Relaxed structures: P63/m Si3N4(0001) on Fm-3m PbSe(111)

2 cells of Si3N4(0001) on 6 of PbSe(111), with [11-20] along [11-2]; the film is strained by −0.9% and −0.9% in the plane and +0.5% along its normal. The learned potential PET-MAD placed the film on the substrate, for up to three pairs of terminations. DFT then relaxed up to 6 Å on each side of the interface, with the rest of the substrate held and the rest of the film rigid, and the same atoms of each slab alone.

The interface (104 N, 42 Pb, 42 Se and 78 Si atoms), relaxed in r2SCAN+rVV10:
266
Lattice="-6.5178 -3.763 0 6.5178 -11.2891 0 0 0 57.6" pbc="T T F"
Pb 2.068 -8.842 7.132
Pb -0.104 -5.079 7.132
Pb -2.277 -1.316 7.132
Se 4.255 -10.086 8.508
Se 2.083 -6.323 8.508
Se -0.09 -2.56 8.508
Se 2.237 -13.753 8.626
Se 0.064 -9.99 8.626
Se -2.109 -6.227 8.626
Pb 2.114 -11.316 10.306
Pb -0.058 -7.553 10.306
Pb -2.231 -3.79 10.306
Pb 4.334 -7.538 10.444
Pb 2.162 -3.776 10.444
Pb -0.011 -0.013 10.444
Se -0.051 -12.574 12.132
Se -2.224 -8.81 12.132
Se -4.397 -5.048 12.132
Se 4.399 -12.51 12.2
Se 2.226 -8.747 12.2
Se 0.054 -4.984 12.2
Pb 0 -10.035 13.942
Pb 4.345 -10.035 13.942
Pb -2.173 -6.272 13.942
Pb 2.173 -6.272 13.942
Pb -4.345 -2.509 13.942
Pb 0 -2.509 13.942
Se 2.173 -11.289 15.716
Se 0 -7.526 15.716
Se 4.345 -7.526 15.716
Se -2.173 -3.763 15.716
Se 2.173 -3.763 15.716
Se 0 0 15.716
Pb 0 -12.543 17.49
Pb -2.173 -8.78 17.49
Pb 2.173 -8.78 17.49
Pb -4.345 -5.017 17.49
Pb 0 -5.017 17.49
Pb -2.173 -1.254 17.49
Se 0 -10.035 19.264
Se 4.345 -10.035 19.264
Se -2.173 -6.272 19.264
Se 2.173 -6.272 19.264
Se -4.345 -2.509 19.264
Se 0 -2.509 19.264
Pb 2.173 -11.289 21.038
Pb 0 -7.526 21.038
Pb 4.345 -7.526 21.038
Pb -2.173 -3.763 21.038
Pb 2.173 -3.763 21.038
Pb 0 0 21.038
Se 0 -12.543 22.811
Se -2.173 -8.78 22.811
Se 2.173 -8.78 22.811
Se -4.345 -5.017 22.811
Se 0 -5.017 22.811
Se -2.173 -1.254 22.811
Pb 0 -10.035 24.586
Pb 4.345 -10.035 24.586
Pb -2.173 -6.272 24.586
Pb 2.173 -6.272 24.586
Pb -4.345 -2.509 24.586
Pb 0 -2.509 24.586
Se 2.212 -11.307 26.225
Se -4.306 -7.554 26.246
Se -6.487 -3.807 26.449
Se -2.116 -11.312 26.479
Se 0.074 -7.553 26.496
Se -2.109 -3.801 26.483
Pb -2.075 -8.799 28.116
Pb -4.365 -5.04 28.203
Pb 0.047 -4.941 28.168
Pb 0.113 -12.652 28.251
Pb 2.453 -8.916 28.29
Pb -2.167 -1.392 28.34
Se -0.209 -10.127 29.975
Se 4.769 -10.044 30.039
Se 2.51 -6.632 30.038
Se -1.929 -6.018 29.993
Se -4.281 -2.874 30.031
Se -0.123 -2.385 30.033
Pb -4.259 -7.526 31.113
Pb 2.321 -11.426 31.154
Pb 0.108 -7.59 31.267
N -1.985 -11.481 32.213
N -2.08 -3.755 32.176
N 0.438 -12.715 32.296
N 4.399 -12.323 32.282
Si -1.099 -10.057 32.314
Si 5.334 -9.241 32.256
N 2.09 -9.023 32.304
N -2.049 -8.682 32.315
Si 2.865 -7.552 32.302
N -4.363 -5.295 32.294
Si -1.343 -5.258 32.318
N 0.327 -5.178 32.308
Si -3.802 -3.737 32.257
Si -1.112 -2.335 32.251
Si 1.274 -12.781 33.741
Si 4.061 -11.582 33.738
N 2.324 -11.374 33.705
N -0.074 -9.999 33.722
N 4.766 -10.017 33.719
Si 1.634 -9.78 33.741
Si -2.469 -7.841 33.719
N -4.208 -7.624 33.653
N 2.312 -6.635 33.694
N -1.8 -6.24 33.698
Si -4.896 -5.997 33.717
Si 1.261 -5.257 33.717
N -4.236 -2.884 33.72
N -0.094 -2.425 33.685
N 0.369 -12.774 35.219
N 4.51 -12.38 35.213
N -2.029 -11.38 35.173
Si -0.998 -10.008 35.195
Si 5.18 -9.194 35.186
N 2.076 -8.983 35.212
N -2 -8.604 35.204
Si 2.785 -7.416 35.189
Si -1.347 -5.442 35.187
N 0.369 -5.276 35.202
N -4.435 -5.236 35.207
N -2.021 -3.865 35.162
Si -3.731 -3.664 35.183
Si -0.999 -2.481 35.174
N -0.059 -9.995 36.649
N 4.718 -10.012 36.647
N -4.194 -7.625 36.642
N 2.307 -6.617 36.65
N -1.797 -6.254 36.649
N -4.209 -2.86 36.648
N -0.062 -2.479 36.641
Si 1.295 -12.757 36.663
Si 4.031 -11.591 36.661
N 2.327 -11.386 36.654
Si 1.653 -9.81 36.662
Si -2.49 -7.829 36.661
Si -4.87 -6.046 36.657
Si 1.289 -5.23 36.659
N 0.353 -12.777 38.112
N 4.528 -12.389 38.111
N -2.028 -11.383 38.111
Si -0.981 -10.024 38.111
Si 5.158 -9.201 38.111
N 2.095 -8.986 38.113
N -1.989 -8.626 38.111
Si 2.787 -7.409 38.112
Si -1.36 -5.438 38.111
N 0.353 -5.251 38.112
N -4.423 -5.223 38.113
N -2.028 -3.857 38.111
Si -3.73 -3.646 38.112
Si -0.981 -2.497 38.111
Si 1.284 -12.75 39.571
Si 4.033 -11.601 39.57
N 2.329 -11.388 39.571
N -0.051 -9.998 39.57
N 4.721 -10.022 39.57
Si 1.659 -9.808 39.572
Si -2.485 -7.838 39.57
N -4.189 -7.625 39.571
N 2.29 -6.621 39.571
N -1.797 -6.259 39.57
Si -4.858 -6.045 39.572
Si 1.284 -5.224 39.571
N -4.228 -2.858 39.571
N -0.051 -2.472 39.57
N 0.353 -12.777 41.031
N 4.528 -12.389 41.03
N -2.028 -11.383 41.03
Si -0.981 -10.024 41.029
Si 5.158 -9.201 41.029
N 2.095 -8.986 41.031
N -1.989 -8.626 41.03
Si 2.787 -7.409 41.031
Si -1.36 -5.438 41.029
N 0.353 -5.251 41.031
N -4.423 -5.223 41.031
N -2.028 -3.857 41.03
Si -3.73 -3.646 41.031
Si -0.981 -2.497 41.029
Si 1.284 -12.75 42.49
Si 4.033 -11.601 42.489
N 2.329 -11.388 42.49
N -0.051 -9.998 42.488
N 4.721 -10.022 42.489
Si 1.659 -9.808 42.491
Si -2.485 -7.838 42.489
N -4.189 -7.625 42.49
N 2.29 -6.621 42.49
N -1.797 -6.259 42.489
Si -4.858 -6.045 42.491
Si 1.284 -5.224 42.49
N -4.228 -2.858 42.49
N -0.051 -2.472 42.488
N 0.353 -12.777 43.95
N 4.528 -12.389 43.949
N -2.028 -11.383 43.948
Si -0.981 -10.024 43.948
Si 5.158 -9.201 43.948
N -1.989 -8.626 43.949
Si 2.787 -7.409 43.95
Si -1.36 -5.438 43.948
N 0.353 -5.251 43.95
N -2.028 -3.857 43.948
Si -3.73 -3.646 43.95
Si -0.981 -2.497 43.948
N 2.095 -8.986 43.95
N -4.423 -5.223 43.95
Si 1.289 -12.753 45.412
Si 4.027 -11.597 45.411
N 2.324 -11.388 45.408
N -0.055 -10.006 45.396
N 4.71 -10.014 45.396
Si 1.656 -9.81 45.413
Si -2.491 -7.833 45.411
N -4.194 -7.625 45.408
N 2.31 -6.614 45.396
N -1.808 -6.251 45.396
Si -4.861 -6.047 45.413
Si 1.289 -5.227 45.412
N -4.207 -2.851 45.396
N -0.055 -2.479 45.396
Si -1.002 -9.991 46.826
Si 5.193 -9.202 46.826
Si 2.777 -7.436 46.826
Si -1.325 -5.439 46.826
Si -3.741 -3.673 46.826
Si -1.002 -2.465 46.826
N 0.387 -12.831 46.883
N 4.544 -12.338 46.882
N -2.024 -11.384 46.873
N 2.036 -8.985 46.883
N -1.974 -8.575 46.882
N 0.387 -5.305 46.883
N -4.481 -5.222 46.883
N -2.024 -3.858 46.873
N 2.323 -11.384 48.347
N -0.092 -10.094 48.305
N 4.646 -9.939 48.305
N -4.195 -7.621 48.347
N 2.415 -6.592 48.305
N -1.871 -6.176 48.305
N -4.103 -2.829 48.305
N -0.092 -2.567 48.305
Si 1.315 -12.767 48.406
Si 4.025 -11.567 48.406
Si 1.629 -9.82 48.407
Si -2.493 -7.804 48.406
Si -4.889 -6.057 48.407
Si 1.315 -5.241 48.406
Si -1.152 -12.817 49.553
Si -1.221 -9.919 49.552
Si 2.824 -7.661 49.551
Si -1.152 -5.291 49.553
Si -3.693 -3.898 49.551
Si -1.221 -2.393 49.552
N 0.421 -12.819 49.824
N 4.511 -12.319 49.825
N 2.027 -9.016 49.824
N -2.007 -8.556 49.825
N -4.491 -5.253 49.824
N 0.421 -5.293 49.824
N -2.021 -11.387 50.029
N -2.021 -3.86 50.029

The strained slab of P63/m Si3N4(0001) alone (104 N and 78 Si atoms), relaxed in r2SCAN+rVV10:
182
Lattice="-6.5178 -3.763 0 6.5178 -11.2891 0 0 0 32" pbc="T T F"
N -1.86 -11.466 6.977
N -1.86 -3.939 6.977
N 0.576 -12.899 7.198
N 2.197 -9.093 7.199
N -1.836 -8.64 7.199
N 0.576 -5.373 7.198
N -4.32 -5.33 7.199
N -1.836 -1.114 7.199
Si -1.002 -12.901 7.452
Si -1.045 -10.005 7.452
Si 2.985 -7.727 7.453
Si -1.002 -5.375 7.452
Si -3.532 -3.964 7.453
Si -1.045 -2.479 7.452
Si 1.475 -12.85 8.618
Si 4.191 -11.648 8.618
Si 1.791 -9.898 8.618
Si -2.327 -7.885 8.618
Si -4.727 -6.135 8.618
Si 1.475 -5.324 8.618
N 2.486 -11.465 8.668
N 0.071 -10.164 8.715
N 4.821 -10.025 8.715
N -4.032 -7.702 8.667
N 2.564 -6.682 8.717
N -1.697 -6.262 8.715
N -3.954 -2.919 8.716
N 0.071 -2.638 8.715
N 0.548 -12.904 10.142
N 2.206 -9.068 10.143
N -1.814 -8.659 10.142
N 0.548 -5.378 10.142
N -4.312 -5.305 10.143
N -1.814 -1.133 10.143
N -1.861 -11.465 10.152
Si -0.84 -10.075 10.193
Si 5.353 -9.28 10.193
Si 2.942 -7.515 10.195
Si -1.164 -5.517 10.193
N -1.861 -3.939 10.152
Si -3.576 -3.752 10.195
Si -0.84 -2.549 10.193
Si 1.45 -12.832 11.612
Si 4.191 -11.677 11.612
N 2.488 -11.467 11.62
N 0.106 -10.085 11.628
N 4.875 -10.095 11.629
Si 1.819 -9.888 11.612
Si -2.327 -7.914 11.612
N -4.029 -7.704 11.62
N 2.472 -6.694 11.63
N -1.643 -6.331 11.629
Si -4.699 -6.125 11.612
Si 1.45 -5.306 11.612
N -4.046 -2.931 11.63
N 0.106 -2.559 11.628
N 0.515 -12.857 13.081
N -1.865 -11.463 13.08
Si -0.819 -10.103 13.08
Si 5.32 -9.281 13.08
N 2.258 -9.065 13.082
N -1.827 -8.705 13.08
Si 2.95 -7.488 13.081
Si -1.197 -5.518 13.08
N -4.26 -5.302 13.082
N 0.515 -5.331 13.081
N -1.865 -3.937 13.08
Si -3.568 -3.725 13.081
Si -0.819 -2.577 13.08
N -1.827 -1.179 13.08
Si 1.447 -12.829 14.541
Si 4.195 -11.681 14.54
N 2.491 -11.467 14.541
N 0.111 -10.078 14.539
N 4.884 -10.101 14.539
Si 1.822 -9.887 14.541
Si -2.323 -7.918 14.54
N -4.026 -7.705 14.541
N 2.453 -6.701 14.541
N -1.634 -6.338 14.539
Si -4.696 -6.125 14.541
Si 1.447 -5.303 14.541
N -4.065 -2.938 14.541
N 0.111 -2.551 14.539
N 0.515 -12.857 16
N -1.865 -11.463 15.999
Si -0.819 -10.103 15.999
Si 5.32 -9.281 15.998
N 2.258 -9.065 16
N -1.827 -8.705 15.999
Si 2.95 -7.488 16
Si -1.197 -5.518 15.998
N -4.26 -5.302 16
N 0.515 -5.331 16
N -1.865 -3.937 15.999
Si -3.568 -3.725 16
Si -0.819 -2.577 15.999
N -1.827 -1.179 15.999
Si 1.447 -12.829 17.459
Si 4.195 -11.681 17.458
N 2.491 -11.467 17.459
N 0.111 -10.078 17.458
N 4.884 -10.101 17.458
Si 1.822 -9.887 17.46
Si -2.323 -7.918 17.458
N -4.026 -7.705 17.459
N 2.453 -6.701 17.459
N -1.634 -6.338 17.458
Si -4.696 -6.125 17.46
Si 1.447 -5.303 17.459
N -4.065 -2.938 17.459
N 0.111 -2.551 17.458
N 0.515 -12.857 18.919
N -1.865 -11.463 18.918
Si -0.819 -10.103 18.917
Si 5.32 -9.281 18.917
N 2.258 -9.065 18.919
N -1.827 -8.705 18.918
Si 2.95 -7.488 18.919
Si -1.197 -5.518 18.917
N -4.26 -5.302 18.919
N 0.515 -5.331 18.919
N -1.865 -3.937 18.918
Si -3.568 -3.725 18.919
Si -0.819 -2.577 18.917
N -1.827 -1.179 18.918
Si 1.451 -12.833 20.382
Si 4.189 -11.676 20.38
N 2.487 -11.467 20.378
N 0.108 -10.085 20.366
N 4.873 -10.094 20.365
Si 1.819 -9.889 20.383
Si -2.328 -7.913 20.38
N -4.031 -7.704 20.378
N 2.473 -6.693 20.365
N -1.645 -6.331 20.365
Si -4.699 -6.126 20.383
Si 1.451 -5.307 20.382
N -4.045 -2.93 20.365
N 0.108 -2.559 20.366
N -1.861 -11.464 21.842
Si -0.839 -10.07 21.795
Si 5.355 -9.281 21.795
Si 2.94 -7.516 21.795
Si -1.163 -5.518 21.795
N -1.861 -3.938 21.842
Si -3.578 -3.753 21.795
Si -0.839 -2.544 21.795
N 0.55 -12.91 21.852
N 2.199 -9.065 21.852
N -1.811 -8.655 21.851
N 0.55 -5.384 21.852
N -4.319 -5.302 21.852
N -1.811 -1.129 21.851
N 2.485 -11.463 23.316
N 0.071 -10.173 23.274
N 4.809 -10.018 23.274
N -4.032 -7.7 23.316
N 2.578 -6.672 23.274
N -1.709 -6.255 23.274
N -3.94 -2.909 23.274
N 0.071 -2.647 23.274
Si 1.478 -12.846 23.375
Si 4.188 -11.646 23.375
Si 1.792 -9.899 23.376
Si -2.33 -7.883 23.375
Si -4.726 -6.136 23.376
Si 1.478 -5.32 23.375
Si -0.989 -12.896 24.522
Si -1.058 -9.998 24.521
Si 2.987 -7.74 24.52
Si -0.989 -5.37 24.522
Si -3.531 -3.977 24.52
Si -1.058 -2.472 24.521
N 0.584 -12.898 24.793
N 2.189 -9.095 24.793
N -1.844 -8.635 24.794
N 0.584 -5.372 24.793
N -4.328 -5.332 24.793
N -1.844 -1.109 24.794
N -1.859 -11.466 24.998
N -1.859 -3.94 24.998
